Relaxed crystal structures

Na2PdBr6 (P21/c), relaxed in r2SCAN+rVV10:
{"group": "P2_1/c", "cell": {"a": 6.798, "b": 7.07, "c": 11.873, "beta": 124.11}, "sites": [["Na", "4e", 0.2892, 0.0923, 0.7591], ["Pd", "2a", 0, 0, 0], ["Br", "4e", 0.1349, 0.0113, 0.2427], ["Br", "4e", 0.2288, 0.7026, 0.0458], ["Br", "4e", 0.3517, 0.1911, 0.0554]]}

Li2PdBr4 (Cmce), relaxed in r2SCAN+rVV10:
{"group": "Cmce", "cell": {"a": 10.37, "b": 7.863, "c": 7.868}, "sites": [["Li", "8e", 0.25, 0.2483, 0.25], ["Pd", "4a", 0, 0, 0], ["Br", "8d", 0.2385, 0, 0], ["Br", "8f", 0, 0.2232, 0.7792]]}

Li2PdBr4 (C2/m), relaxed in r2SCAN+rVV10:
{"group": "C2/m", "cell": {"a": 7.845, "b": 10.419, "c": 3.982, "beta": 95.89}, "sites": [["Li", "4f", 0.25, 0.25, 0.5], ["Pd", "2a", 0, 0, 0], ["Br", "4g", 0, 0.2362, 0], ["Br", "4i", 0.2647, 0, 0.3915]]}

Cs3PdBr5 (P4/mbm), relaxed in r2SCAN+rVV10:
{"group": "P4/mbm", "cell": {"a": 9.251, "c": 8.104}, "sites": [["Cs", "2a", 0, 0, 0], ["Cs", "4h", 0.1625, 0.6625, 0.5], ["Pd", "2d", 0, 0.5, 0], ["Br", "2b", 0, 0, 0.5], ["Br", "8k", 0.3645, 0.8645, 0.2084]]}
